Relaxed structures from a DFT study of one Ne atom in phosphosilicate glass with one P to eight Si (modelled as Si32P4O74)

They can include metastable forms, forms that only their symmetry keeps from distorting, and reference structures, such as a clean host or a free molecule. Many lattices were held, and may come from another functional. Learned potentials proposed many of the starting structures, and made any amorphous part.

A cell of the film with one added Ne (1 Ne, 74 O, 4 P and 32 Si atoms), relaxed in r2SCAN+rVV10:
111
Lattice="12.1253 0.0608 -0.2685 0.059 11.2453 0.1404 -0.2671 0.1407 11.6367" pbc="T T T"
O 11.205 3.576 0.045
O 2.456 4.016 0.057
Si 11.025 7.202 0.084
O 3.072 10.438 0.164
Si 6.454 7.987 0.313
O 5.043 8.77 0.311
Si 9.083 9.667 0.311
O 5.436 0.084 0.635
O 7.154 2.044 0.57
O 7.641 9.026 0.669
Si 3.527 3.102 0.829
Si 4.44 10.123 0.942
O 0.915 0.14 1.291
O 6.325 6.776 1.366
O 11.009 6.733 1.642
O 9.654 10.401 1.611
O 2.778 1.944 1.66
O 4.321 4.047 1.866
Si 7.616 2.333 2.107
O 8.492 3.697 2.289
Si 1.57 1.15 2.377
O 4.215 9.915 2.517
O 1.68 6.513 2.588
O 8.54 1.177 2.728
O 0.411 2.118 2.927
O 6.246 2.578 2.972
Si 6 6.739 2.951
P 10.549 6.944 3.111
Si 9.195 10.923 3.067
Si 5.238 3.832 3.167
O 6.053 5.205 3.427
O 9.485 5.855 3.378
O 4.588 7.448 3.371
O 10.114 8.28 3.465
O 2.227 0.371 3.613
Si 9.23 4.254 3.612
O 7.183 7.553 3.677
O 7.95 10.114 3.673
O 10.682 3.608 3.831
P 1.165 5.952 3.816
Si 4.353 8.998 3.838
O 1.092 4.407 3.916
O 11.815 6.471 3.956
Si 0.095 3.116 4.133
O 10.467 10.914 4.051
O 4.292 3.59 4.455
Si 7.219 8.956 4.482
O 3.039 9.284 4.736
O 5.669 9.418 4.701
O 8.33 4.019 4.932
O 2 6.4 5.083
Si 2.248 10.672 5.051
O 0.72 10.351 5.424
Si 11.262 10.611 5.417
O 0.444 2.438 5.551
O 7.963 8.667 5.871
Si 4.504 3.874 6.029
O 2.941 0.209 6.107
O 10.92 0.681 6.178
O 6.043 4.248 6.322
Si 7.647 4.484 6.329
O 10.808 9.331 6.299
O 3.613 5.176 6.498
P 2.161 5.764 6.537
O 8.028 6.039 6.531
Si 11.753 1.992 6.587
O 3.962 2.59 6.808
O 1.087 4.856 6.906
Si 8.006 7.568 7.045
O 10.71 3.095 7.128
Si 3.79 1.031 7.189
O 5.249 0.397 7.402
O 2.298 7.048 7.406
O 8.198 3.583 7.562
O 6.668 7.766 7.896
O 9.311 7.909 7.932
Si 10.478 9.026 7.851
O 0.614 1.496 8.04
Si 9.568 3.106 8.266
O 7.686 11.256 8.382
O 3.063 0.967 8.637
O 10.123 10.406 8.604
O 11.724 8.424 8.679
O 4.337 7.602 8.889
Si 6.152 11.278 8.865
O 9.461 1.688 9.031
Si 2.807 7.218 8.969
Si 1.757 1.777 9.126
Si 5.793 8.2 9.149
O 2.05 3.353 9.207
Si 9.041 11.39 9.247
O 9.964 4.236 9.365
O 5.725 9.802 9.37
O 2.57 5.827 9.72
O 2.025 8.385 9.736
O 5.931 1.129 9.916
Si 1.723 4.559 10.212
O 0.131 4.929 10.177
Si 0.517 8.639 10.24
O 6.433 7.526 10.475
O 1.328 1.288 10.595
P 10.866 4.644 10.563
Ne 7.241 4.681 10.674
O 0.393 10.14 10.811
O 8.728 10.902 10.761
O 10.24 6.05 10.881
Si 5.592 1.542 11.445
O 4.338 2.58 11.442
O 0.109 7.642 11.46
O 9.779 8.586 11.475
Si 1.322 11.183 11.616

A cell of the film with one added Ne (1 Ne, 74 O, 4 P and 32 Si atoms), relaxed in r2SCAN+rVV10:
111
Lattice="12.1253 0.0608 -0.2685 0.059 11.2453 0.1404 -0.2671 0.1407 11.6367" pbc="T T T"
O 11.215 3.568 0.054
O 2.455 4.015 0.055
Si 11.036 7.201 0.085
O 3.084 10.442 0.166
Si 6.462 7.982 0.318
O 5.054 8.774 0.314
Si 9.093 9.661 0.312
O 5.448 0.087 0.644
O 7.153 2.062 0.559
O 7.653 9.017 0.673
Si 3.526 3.1 0.828
Si 4.45 10.126 0.946
O 0.922 0.135 1.293
O 6.325 6.775 1.373
O 11.022 6.748 1.648
O 9.664 10.389 1.615
O 2.777 1.945 1.662
O 4.323 4.044 1.864
Si 7.618 2.335 2.099
O 8.499 3.696 2.287
Si 1.573 1.146 2.38
O 4.221 9.914 2.52
O 1.685 6.509 2.587
O 8.537 1.171 2.71
O 0.414 2.111 2.933
O 6.251 2.578 2.968
Si 6.001 6.737 2.957
P 10.559 6.947 3.117
Si 9.197 10.92 3.065
Si 5.24 3.829 3.165
O 6.051 5.203 3.43
O 9.494 5.853 3.372
O 4.59 7.448 3.377
O 10.121 8.277 3.483
O 2.233 0.369 3.615
Si 9.238 4.253 3.608
O 7.185 7.551 3.683
O 7.954 10.111 3.677
O 10.689 3.606 3.831
P 1.173 5.948 3.816
Si 4.356 8.999 3.842
O 1.098 4.403 3.915
O 11.824 6.468 3.959
Si 0.101 3.114 4.136
O 10.468 10.922 4.053
O 4.294 3.582 4.454
Si 7.222 8.954 4.487
O 3.041 9.284 4.739
O 5.672 9.418 4.705
O 8.339 4.017 4.928
O 2.012 6.395 5.08
Si 2.251 10.673 5.054
O 0.721 10.359 5.427
Si 11.263 10.618 5.419
O 0.448 2.442 5.557
O 7.964 8.665 5.877
Si 4.513 3.869 6.027
O 2.944 0.209 6.11
O 10.918 0.688 6.18
O 6.053 4.244 6.311
Si 7.655 4.481 6.325
O 10.809 9.337 6.3
O 3.622 5.171 6.498
P 2.173 5.762 6.535
O 8.038 6.035 6.529
Si 11.759 1.995 6.594
O 3.976 2.586 6.812
O 1.096 4.859 6.907
Si 8.014 7.563 7.047
O 10.725 3.099 7.148
Si 3.797 1.027 7.192
O 5.254 0.385 7.403
O 2.312 7.049 7.402
O 8.205 3.578 7.558
O 6.677 7.752 7.903
O 9.321 7.905 7.931
Si 10.485 9.026 7.851
O 0.624 1.486 8.039
Si 9.571 3.105 8.274
O 7.69 11.248 8.386
O 3.072 0.964 8.641
O 10.128 10.401 8.611
O 11.736 8.426 8.673
O 4.347 7.585 8.898
Si 6.155 11.268 8.868
O 9.463 1.683 9.033
Si 2.814 7.214 8.969
Si 1.764 1.773 9.127
O 2.054 3.349 9.206
Si 5.802 8.187 9.155
Ne 5.47 4.59 9.304
Si 9.045 11.385 9.252
O 9.947 4.23 9.385
O 5.732 9.79 9.371
O 2.559 5.826 9.717
O 2.036 8.387 9.732
O 5.929 1.12 9.916
Si 1.72 4.554 10.209
O 0.125 4.915 10.171
Si 0.528 8.638 10.237
O 6.441 7.515 10.482
O 1.332 1.286 10.596
P 10.866 4.635 10.572
O 0.404 10.135 10.814
O 8.733 10.901 10.767
O 10.247 6.043 10.897
Si 5.592 1.543 11.443
O 4.332 2.573 11.439
O 0.119 7.635 11.453
O 9.79 8.584 11.469
Si 1.331 11.181 11.617

A cell of the film with one added Ne (1 Ne, 74 O, 4 P and 32 Si atoms), relaxed in r2SCAN+rVV10:
111
Lattice="12.1253 0.0608 -0.2685 0.059 11.2453 0.1404 -0.2671 0.1407 11.6367" pbc="T T T"
O 11.214 3.564 0.049
O 2.449 4.018 0.05
Si 11.027 7.2 0.076
O 3.074 10.443 0.161
Si 6.451 7.982 0.315
O 5.045 8.774 0.313
Si 9.086 9.658 0.302
O 5.438 0.089 0.641
O 7.143 2.065 0.551
O 7.645 9.016 0.662
Si 3.517 3.1 0.823
Si 4.441 10.127 0.942
O 0.911 0.133 1.288
O 6.317 6.777 1.373
O 11.014 6.758 1.641
O 9.662 10.379 1.607
O 2.765 1.945 1.653
O 4.315 4.04 1.862
Si 7.612 2.334 2.09
O 8.492 3.695 2.281
Si 1.562 1.146 2.373
O 4.209 9.914 2.516
O 1.677 6.505 2.578
O 8.533 1.167 2.691
O 0.402 2.109 2.927
O 6.247 2.576 2.962
Si 5.992 6.738 2.958
P 10.551 6.948 3.112
Si 9.19 10.917 3.052
Si 5.234 3.825 3.162
O 6.041 5.202 3.427
O 9.487 5.854 3.36
O 4.581 7.45 3.377
O 10.113 8.277 3.485
O 2.225 0.371 3.608
Si 9.23 4.255 3.602
O 7.175 7.548 3.687
O 7.944 10.108 3.659
O 10.679 3.606 3.828
P 1.165 5.945 3.807
Si 4.347 9.001 3.839
O 1.089 4.4 3.907
O 11.817 6.467 3.951
O 10.456 10.921 4.046
Si 0.091 3.112 4.13
O 4.292 3.575 4.452
Si 7.213 8.958 4.481
O 3.032 9.286 4.737
O 5.664 9.425 4.697
O 8.328 4.027 4.922
Si 2.241 10.675 5.048
O 2.004 6.392 5.071
O 0.711 10.361 5.418
Si 11.252 10.619 5.41
Ne 7.521 1.163 5.556
O 0.44 2.44 5.551
O 7.956 8.677 5.873
Si 4.507 3.866 6.025
O 2.933 0.213 6.104
O 10.906 0.689 6.171
O 6.044 4.248 6.315
Si 7.646 4.489 6.32
O 10.801 9.338 6.293
O 3.612 5.167 6.49
P 2.163 5.759 6.527
O 8.025 6.045 6.52
Si 11.748 1.994 6.586
O 3.973 2.583 6.811
O 1.086 4.856 6.896
Si 8.005 7.572 7.041
O 10.714 3.1 7.138
Si 3.787 1.024 7.189
O 5.24 0.376 7.404
O 2.301 7.045 7.394
O 8.199 3.589 7.553
Si 10.478 9.028 7.844
O 6.672 7.764 7.901
O 9.314 7.907 7.923
O 0.61 1.485 8.034
Si 9.563 3.107 8.266
O 7.677 11.238 8.387
O 3.058 0.963 8.635
O 10.12 10.403 8.603
O 11.729 8.428 8.665
O 4.339 7.583 8.883
Si 6.143 11.262 8.868
O 9.448 1.683 9.02
Si 2.805 7.211 8.959
Si 1.751 1.771 9.122
O 2.041 3.347 9.201
Si 5.791 8.186 9.152
Si 9.035 11.384 9.245
O 9.946 4.226 9.38
O 5.716 9.788 9.377
O 2.556 5.822 9.708
O 2.029 8.384 9.724
O 5.918 1.118 9.913
Si 1.713 4.554 10.204
O 0.119 4.919 10.167
Si 0.52 8.637 10.229
O 6.424 7.509 10.48
O 1.32 1.285 10.591
P 10.862 4.632 10.568
O 0.396 10.133 10.808
O 8.728 10.904 10.762
O 10.239 6.038 10.895
Si 5.582 1.544 11.438
O 4.323 2.574 11.432
O 0.11 7.633 11.444
O 9.78 8.581 11.453
Si 1.321 11.18 11.613

A cell of the film with one added Ne (1 Ne, 74 O, 4 P and 32 Si atoms), relaxed in r2SCAN+rVV10:
111
Lattice="12.1253 0.0608 -0.2685 0.059 11.2453 0.1404 -0.2671 0.1407 11.6367" pbc="T T T"
O 11.21 3.569 0.052
O 2.446 4.014 0.069
Si 11.025 7.203 0.083
O 3.078 10.437 0.134
Si 6.461 7.987 0.308
O 5.051 8.772 0.311
Si 9.088 9.666 0.311
O 5.439 0.088 0.631
O 7.147 2.066 0.564
O 7.648 9.023 0.675
Si 3.522 3.098 0.833
Si 4.439 10.127 0.928
O 0.931 0.121 1.291
O 6.327 6.77 1.354
O 11.018 6.753 1.646
O 9.668 10.391 1.612
O 2.781 1.937 1.667
O 4.326 4.044 1.861
Si 7.62 2.343 2.1
O 8.495 3.709 2.289
Si 1.571 1.139 2.379
O 4.188 9.92 2.499
O 1.699 6.494 2.583
O 8.549 1.183 2.705
O 0.405 2.108 2.913
Si 5.998 6.741 2.939
O 6.256 2.583 2.974
P 10.567 6.952 3.119
Si 9.2 10.929 3.06
Si 5.241 3.833 3.163
O 6.048 5.211 3.426
O 9.498 5.865 3.378
O 4.587 7.454 3.352
O 10.141 8.285 3.491
O 2.214 0.37 3.628
Si 9.239 4.265 3.608
O 7.181 7.563 3.659
O 7.952 10.122 3.662
O 10.688 3.612 3.821
P 1.182 5.934 3.81
Si 4.343 9.002 3.818
O 1.1 4.39 3.91
O 11.835 6.463 3.948
Si 0.096 3.104 4.122
O 10.465 10.924 4.055
O 4.29 3.582 4.445
Si 7.211 8.966 4.464
O 3.031 9.275 4.725
O 5.661 9.431 4.672
O 8.348 4.039 4.935
O 2.016 6.378 5.08
Si 2.239 10.658 5.056
O 0.711 10.332 5.431
Si 11.254 10.604 5.422
O 0.435 2.423 5.54
O 7.947 8.675 5.857
Si 4.51 3.855 6.019
O 2.933 0.179 6.122
O 10.92 0.672 6.189
O 6.054 4.194 6.313
Si 7.646 4.487 6.328
O 10.784 9.327 6.302
O 3.663 5.187 6.487
P 2.199 5.741 6.53
O 7.966 6.055 6.537
Si 11.758 1.984 6.586
Ne 10.797 6 6.579
O 3.932 2.583 6.792
O 1.158 4.798 6.902
Si 7.966 7.587 7.04
O 10.723 3.089 7.139
Si 3.781 1.024 7.188
O 5.251 0.411 7.397
O 2.305 7.029 7.401
O 8.214 3.599 7.561
O 6.624 7.81 7.877
O 9.262 7.932 7.94
Si 10.449 9.028 7.854
O 0.631 1.493 8.03
Si 9.574 3.108 8.27
O 7.679 11.249 8.389
O 3.069 0.965 8.644
O 10.118 10.411 8.609
O 11.69 8.411 8.681
O 4.323 7.603 8.913
Si 6.143 11.288 8.866
O 9.451 1.691 9.033
Si 2.796 7.211 8.968
Si 1.761 1.775 9.128
O 2.052 3.349 9.22
Si 5.774 8.219 9.153
Si 9.034 11.393 9.252
O 9.962 4.234 9.375
O 5.696 9.82 9.379
O 2.56 5.826 9.728
O 2.001 8.385 9.71
O 5.931 1.143 9.913
Si 1.719 4.555 10.221
O 0.127 4.926 10.179
Si 0.499 8.636 10.229
O 6.442 7.541 10.463
O 1.315 1.284 10.592
P 10.866 4.638 10.572
O 0.385 10.135 10.806
O 8.726 10.909 10.768
O 10.239 6.043 10.897
Si 5.587 1.551 11.442
O 4.326 2.578 11.437
O 0.109 7.637 11.454
O 9.779 8.585 11.465
Si 1.323 11.174 11.607

A cell of the film with one added Ne (1 Ne, 74 O, 4 P and 32 Si atoms), relaxed in r2SCAN+rVV10:
111
Lattice="12.1253 0.0608 -0.2685 0.059 11.2453 0.1404 -0.2671 0.1407 11.6367" pbc="T T T"
O 11.251 3.572 0.041
O 2.454 4.026 0.068
Si 11.053 7.182 0.082
O 3.122 10.461 0.127
Si 6.47 7.957 0.343
Si 9.103 9.649 0.318
O 5.063 8.748 0.385
O 5.487 0.078 0.625
O 7.139 2.095 0.581
O 7.67 8.988 0.675
Si 3.517 3.11 0.848
Si 4.469 10.136 0.94
O 0.969 0.1 1.317
O 6.364 6.732 1.381
O 11.035 6.688 1.636
O 9.657 10.415 1.607
O 2.762 1.967 1.691
O 4.321 4.057 1.875
Si 7.599 2.354 2.124
O 8.474 3.716 2.325
Si 1.575 1.14 2.404
O 4.196 9.977 2.513
O 1.717 6.476 2.593
O 8.517 1.183 2.724
O 0.378 2.076 2.938
O 6.233 2.589 2.998
Si 6.001 6.735 2.956
P 10.581 6.937 3.103
Si 9.185 10.933 3.059
Si 5.216 3.837 3.19
O 4.595 7.487 3.304
O 9.512 5.859 3.403
O 10.154 8.283 3.424
O 6.014 5.215 3.474
Si 9.222 4.265 3.646
O 2.246 0.401 3.66
O 7.181 7.543 3.694
O 7.953 10.101 3.655
P 1.183 5.918 3.814
Si 4.358 9.023 3.804
O 10.659 3.582 3.857
O 1.068 4.374 3.895
O 11.846 6.476 3.955
Si 0.073 3.089 4.137
O 10.445 10.931 4.059
O 4.252 3.582 4.463
Si 7.218 8.957 4.478
O 3.039 9.264 4.707
O 5.671 9.438 4.673
O 8.312 4.057 4.964
Si 2.239 10.637 5.048
O 2.029 6.327 5.089
O 0.704 10.299 5.363
Si 11.262 10.591 5.402
O 0.443 2.432 5.561
O 7.965 8.668 5.867
Si 4.464 3.804 6.047
Ne 5.055 7.084 6.033
O 2.895 0.112 6.163
O 10.962 0.645 6.193
O 5.998 4.204 6.342
O 10.814 9.309 6.283
Si 7.597 4.488 6.358
Si 11.749 1.985 6.595
O 3.515 5.036 6.578
P 2.11 5.715 6.561
O 7.912 6.054 6.579
O 3.958 2.487 6.784
O 0.971 4.888 6.924
O 10.667 3.065 7.104
Si 8.005 7.59 7.061
Si 3.762 0.948 7.216
O 5.216 0.309 7.441
O 2.304 7.012 7.404
O 8.174 3.596 7.587
Si 10.496 9.005 7.836
O 9.36 7.856 7.896
O 6.736 7.913 7.969
O 0.6 1.535 8.071
Si 9.549 3.09 8.265
O 7.656 11.211 8.403
O 10.1 10.377 8.584
O 3.038 0.932 8.665
O 11.75 8.436 8.674
O 4.358 7.608 8.848
Si 6.132 11.263 8.912
O 9.431 1.663 9.015
Si 2.83 7.208 8.958
Si 1.756 1.781 9.15
O 2.094 3.35 9.219
Si 5.79 8.228 9.197
Si 9.027 11.36 9.242
O 9.981 4.204 9.367
O 5.689 9.818 9.496
O 2.603 5.824 9.727
O 2.05 8.377 9.725
O 5.933 1.167 9.916
O 0.151 4.92 10.15
Si 1.746 4.56 10.214
Si 0.544 8.635 10.238
O 6.398 7.491 10.501
O 1.317 1.302 10.622
P 10.894 4.63 10.552
O 0.431 10.133 10.82
O 8.738 10.876 10.76
O 10.266 6.038 10.867
Si 5.595 1.561 11.452
O 4.317 2.567 11.463
O 0.135 7.629 11.451
O 9.814 8.575 11.495
Si 1.356 11.181 11.623

A cell of the film with one added Ne (1 Ne, 74 O, 4 P and 32 Si atoms), relaxed in r2SCAN+rVV10:
111
Lattice="12.1253 0.0608 -0.2685 0.059 11.2453 0.1404 -0.2671 0.1407 11.6367" pbc="T T T"
O 11.203 3.595 0.044
O 2.446 4.034 0.028
Si 11.025 7.221 0.061
O 3.07 10.458 0.145
Si 6.449 8 0.295
O 5.044 8.795 0.284
Si 9.081 9.678 0.288
O 7.14 2.076 0.533
O 5.433 0.104 0.63
O 7.641 9.033 0.647
Si 3.512 3.116 0.804
Si 4.437 10.141 0.926
O 0.907 0.149 1.269
O 6.308 6.798 1.355
O 2.761 1.962 1.636
O 11.013 6.774 1.624
O 9.652 10.401 1.595
O 4.309 4.058 1.843
Si 7.605 2.345 2.075
O 8.489 3.704 2.26
Si 1.56 1.161 2.356
O 4.207 9.923 2.498
O 1.673 6.515 2.557
O 8.52 1.181 2.689
O 0.399 2.122 2.911
O 6.238 2.59 2.943
Si 5.986 6.752 2.939
Si 9.182 10.931 3.044
Si 5.228 3.842 3.142
P 10.547 6.96 3.095
O 9.485 5.862 3.34
O 6.039 5.216 3.405
O 4.575 7.461 3.362
O 10.104 8.287 3.47
O 2.224 0.386 3.59
Si 9.227 4.263 3.58
O 7.169 7.561 3.671
O 7.94 10.12 3.654
O 10.677 3.617 3.811
P 1.163 5.959 3.789
Si 4.342 9.013 3.824
O 1.087 4.414 3.891
O 11.814 6.481 3.933
O 10.453 10.936 4.031
Si 0.089 3.126 4.114
O 4.288 3.595 4.435
Si 7.208 8.967 4.469
O 3.027 9.302 4.72
O 5.658 9.432 4.686
O 8.325 4.026 4.898
Si 2.24 10.693 5.032
O 2.003 6.409 5.051
O 0.709 10.384 5.405
Si 11.25 10.639 5.397
O 0.44 2.456 5.535
O 7.946 8.683 5.863
Si 4.507 3.887 6.007
O 2.937 0.231 6.086
O 10.901 0.711 6.156
O 6.047 4.261 6.295
Si 7.651 4.494 6.297
O 10.798 9.358 6.278
O 3.618 5.193 6.471
P 2.167 5.781 6.507
O 8.041 6.049 6.492
Si 11.753 2.009 6.573
O 3.966 2.608 6.796
O 1.092 4.875 6.88
Si 8.007 7.572 7.024
O 10.731 3.121 7.138
Si 3.789 1.047 7.17
O 5.247 0.407 7.379
O 2.303 7.069 7.373
O 8.206 3.594 7.529
Si 10.475 9.042 7.828
O 6.671 7.742 7.885
O 9.313 7.918 7.906
O 0.62 1.488 8.011
Si 9.567 3.122 8.254
O 7.681 11.269 8.364
O 3.066 0.979 8.62
O 11.727 8.442 8.648
O 10.116 10.415 8.59
Si 6.146 11.282 8.843
Si 2.802 7.229 8.94
O 4.336 7.597 8.872
O 9.458 1.698 9.008
Si 1.755 1.784 9.103
Si 5.793 8.195 9.129
O 2.036 3.362 9.18
Si 9.036 11.402 9.229
Ne 5.571 4.63 9.286
O 5.727 9.799 9.333
O 9.932 4.243 9.372
O 2.545 5.839 9.684
O 2.027 8.402 9.707
O 5.913 1.127 9.897
Si 1.706 4.569 10.183
O 0.111 4.93 10.15
Si 0.518 8.653 10.212
O 6.426 7.528 10.461
O 1.321 1.3 10.572
P 10.853 4.654 10.556
O 8.721 10.921 10.745
O 0.393 10.151 10.789
O 10.233 6.064 10.873
Si 5.577 1.555 11.422
O 4.319 2.587 11.417
O 0.109 7.651 11.428
O 9.781 8.605 11.443
Si 1.318 11.196 11.595

A cell of the film with one added Ne (1 Ne, 74 O, 4 P and 32 Si atoms), relaxed in r2SCAN+rVV10:
111
Lattice="12.0731 -0.0934 -0.0073 -0.094 11.4388 0.0469 -0.0072 0.0464 11.8446" pbc="T T T"
O 0.375 0.664 0.137
O 3.02 1.069 0.095
Si 4.088 5.952 0.176
O 5.562 1.669 0.295
O 1.314 3.095 0.342
Si 8.553 10.19 0.417
O 9.922 11.028 0.364
Si 7.134 1.417 0.463
O 7.591 4.831 0.466
O 7.32 11.239 0.557
Si 1.598 1.533 0.668
Si 1.435 4.635 0.747
O 4.027 9.885 0.742
O 9.977 2.745 0.81
P 6.947 6.095 0.786
O 2.995 5.027 0.913
O 5.419 6.012 1.132
O 8.591 9.24 1.732
O 7.624 2.178 1.82
O 7.587 6.804 2.041
O 6.039 8.837 2.053
Si 9.135 2.637 2.202
O 0.691 4.831 2.196
Si 4.65 9.616 2.186
O 1.59 1.286 2.256
O 0.724 7.398 2.37
Si 7.495 8.371 2.532
Ne 5.01 3.63 3.023
O 9.36 4.02 3.036
O 4.896 11.036 2.954
P 0.55 6.132 3.063
O 3.658 8.701 3.099
O 9.636 1.467 3.19
Si 1.113 0.379 3.48
O 1.794 10.421 3.597
O 11.531 11.335 3.576
O 11.215 5.85 3.724
O 7.698 8.537 4.127
Si 10.261 0.41 4.215
Si 10.291 4.593 4.224
O 1.612 5.863 4.202
Si 2.79 9.388 4.292
O 9.15 10.646 4.584
Si 5.04 11.148 4.567
O 1.52 1.313 4.731
O 11.315 3.47 4.806
O 4.799 1.253 4.951
O 6.531 10.759 5.006
Si 7.867 9.839 5.111
O 1.996 8.298 5.183
O 3.882 10.201 5.211
Si 2.352 6.729 5.364
O 3.985 6.655 5.351
O 9.369 5.092 5.462
O 10.605 1.1 5.647
Si 11.191 2.524 6.131
O 5.091 3.361 6.155
Si 1.685 1.424 6.303
P 4.673 1.877 6.381
O 6.076 5.699 6.616
Si 4.975 6.871 6.631
O 3.146 2.009 6.667
O 5.786 8.247 6.704
O 8.028 9.43 6.68
O 7.627 3.62 6.835
O 1.829 6.09 6.761
O 0.547 2.407 6.869
Si 9.058 4.365 6.884
O 1.459 11.329 6.925
Si 6.151 4.173 7.113
O 10.19 3.244 7.167
O 5.425 1.198 7.428
Si 6.853 8.959 7.706
O 4.028 6.838 7.953
O 9.054 5.42 8.096
O 3.478 10.544 8.073
Si 2.659 5.989 8.155
P 1.991 10.93 8.342
O 6.097 10.177 8.447
O 3.113 4.482 8.534
O 5.728 4.074 8.663
O 1.242 9.588 8.662
O 7.405 7.981 8.883
Si 4.701 10.469 9.181
O 1.906 0.542 9.301
O 11.371 5.628 9.31
O 1.805 6.601 9.358
Si 4.365 4.158 9.534
Si 9.781 5.43 9.542
O 4.83 0.291 10.108
O 4.293 9.181 10.091
Si 0.426 6.47 10.181
Si 0.6 9.427 10.192
O 4.052 2.794 10.274
O 9.588 4.025 10.292
O 9.208 6.725 10.334
O 11.498 10.427 10.257
O 10.508 1.521 10.411
Si 8.018 7.816 10.375
O 11.999 7.892 10.41
O 4.51 5.369 10.601
O 8.424 9.275 10.946
Si 4.341 1.452 11.104
O 7.997 2.053 11.065
Si 9.512 2.635 11.086
Si 11.138 0.22 11.154
O 1.865 9.522 11.198
Si 3.387 9.014 11.418
O 0.692 5.637 11.53
O 6.93 7.217 11.465
O 3.452 7.463 11.849

A cell of the film with one added Ne (1 Ne, 74 O, 4 P and 32 Si atoms), relaxed in r2SCAN+rVV10:
111
Lattice="12.0731 -0.0934 -0.0073 -0.094 11.4388 0.0469 -0.0072 0.0464 11.8446" pbc="T T T"
O 0.373 0.666 0.146
O 3.018 1.067 0.086
Si 4.092 5.95 0.176
O 5.561 1.671 0.283
O 1.316 3.097 0.344
Si 8.55 10.191 0.413
O 9.919 11.029 0.361
Si 7.131 1.418 0.458
O 7.602 4.83 0.462
O 7.316 11.239 0.551
Si 1.601 1.535 0.668
O 4.029 9.885 0.741
O 9.974 2.742 0.814
Si 1.438 4.636 0.752
P 6.953 6.091 0.783
O 2.998 5.028 0.913
O 5.425 6.001 1.131
O 8.588 9.243 1.729
O 7.616 2.178 1.817
O 7.593 6.803 2.037
O 6.037 8.829 2.052
Si 9.128 2.635 2.203
O 0.699 4.831 2.203
Si 4.651 9.614 2.185
O 1.606 1.288 2.256
O 0.72 7.399 2.37
Si 7.496 8.369 2.528
O 9.354 4.016 3.038
O 4.904 11.034 2.95
P 0.547 6.134 3.066
O 3.656 8.704 3.099
O 9.623 1.463 3.193
Si 1.118 0.384 3.478
Ne 3.522 3.64 3.592
O 1.796 10.426 3.604
O 11.533 11.345 3.563
O 11.207 5.849 3.717
O 7.701 8.535 4.124
Si 10.263 0.409 4.212
Si 10.289 4.591 4.222
O 1.599 5.872 4.213
Si 2.795 9.393 4.295
O 9.163 10.637 4.585
Si 5.05 11.149 4.563
O 1.518 1.32 4.73
O 11.317 3.47 4.803
O 4.807 1.254 4.946
O 6.542 10.761 5
Si 7.875 9.836 5.108
O 2.001 8.306 5.19
O 3.892 10.204 5.21
Si 2.347 6.735 5.371
O 3.98 6.651 5.354
O 9.369 5.09 5.462
O 10.611 1.099 5.643
Si 11.195 2.524 6.128
O 5.099 3.358 6.155
Si 1.688 1.425 6.301
P 4.678 1.875 6.377
O 6.074 5.697 6.615
Si 4.974 6.87 6.631
O 3.15 2.011 6.66
O 5.788 8.245 6.699
O 8.03 9.426 6.677
O 7.631 3.621 6.841
O 1.824 6.102 6.77
O 0.551 2.408 6.869
Si 9.063 4.364 6.885
O 1.465 11.328 6.919
Si 6.154 4.173 7.114
O 10.194 3.241 7.165
O 5.426 1.19 7.424
Si 6.855 8.956 7.702
O 4.03 6.843 7.955
O 9.062 5.42 8.097
O 3.478 10.535 8.072
Si 2.66 5.996 8.16
P 1.993 10.928 8.338
O 6.1 10.173 8.443
O 3.113 4.486 8.53
O 5.728 4.074 8.663
O 1.239 9.588 8.658
O 7.406 7.978 8.88
Si 4.704 10.464 9.177
O 1.91 0.542 9.295
O 11.377 5.629 9.314
O 1.812 6.603 9.369
Si 4.364 4.157 9.53
Si 9.787 5.43 9.544
O 4.829 0.288 10.101
O 4.302 9.176 10.091
Si 0.429 6.473 10.188
Si 0.603 9.428 10.191
O 4.047 2.791 10.264
O 9.593 4.026 10.295
O 9.211 6.726 10.334
O 11.503 10.43 10.26
O 10.513 1.524 10.413
Si 8.018 7.814 10.372
O 12 7.895 10.413
O 4.511 5.366 10.601
O 8.422 9.274 10.943
Si 4.339 1.45 11.095
O 7.999 2.054 11.062
Si 9.514 2.635 11.088
Si 11.14 0.222 11.157
O 1.872 9.52 11.192
Si 3.393 9.012 11.417
O 0.692 5.64 11.538
O 6.93 7.213 11.461
O 3.46 7.463 11.852
